Relaxed surfaces of AuSnCu (P63/mmc)

Miller indices refer to the conventional cell with roughly a = 4.5 Å, c = 5.8 Å. A slab's termination, or an adsorbate's site, needn't be the most stable one. Unless it was free, the lattice is the bulk crystal's, which may come from another functional.

A (0001) slab (12 Au, 12 Cu and 12 Sn atoms), relaxed in r2SCAN with the first 14 atoms held:
36
Lattice="4.7243 0 0 0 8.1827 0 0 0 30.974" pbc="T T F"
Au 0 0 12.705
Au 2.362 4.091 12.705
Cu 2.362 1.364 14.096
Sn 0 2.728 14.096
Cu 0 5.455 14.096
Sn 2.362 6.819 14.096
Au 0 0 15.487
Au 2.362 4.091 15.487
Sn 2.362 1.364 16.878
Cu 0 2.728 16.878
Sn 0 5.455 16.878
Cu 2.362 6.819 16.878
Au 0 0 18.269
Au 2.362 4.091 18.269
Sn 0 1.881 7.568
Sn 2.362 5.937 7.655
Au 2.362 3.212 8.109
Au 0 7.248 8.183
Cu 0 4.421 8.805
Cu 2.362 7.559 9.804
Au 0 1.066 10.16
Cu 2.362 4.875 10.205
Sn 0 6.167 10.883
Cu 0 3.563 11.229
Sn 2.362 1.759 11.313
Cu 2.362 0.529 19.745
Sn 0 2.332 19.661
Sn 2.362 6.107 20.091
Au 2.362 3.026 20.814
Cu 0 7.399 20.769
Cu 0 4.715 21.17
Cu 2.362 7.853 22.169
Au 2.362 5.026 22.791
Au 0 0.88 22.865
Sn 0 6.337 23.319
Sn 2.362 2.211 23.406
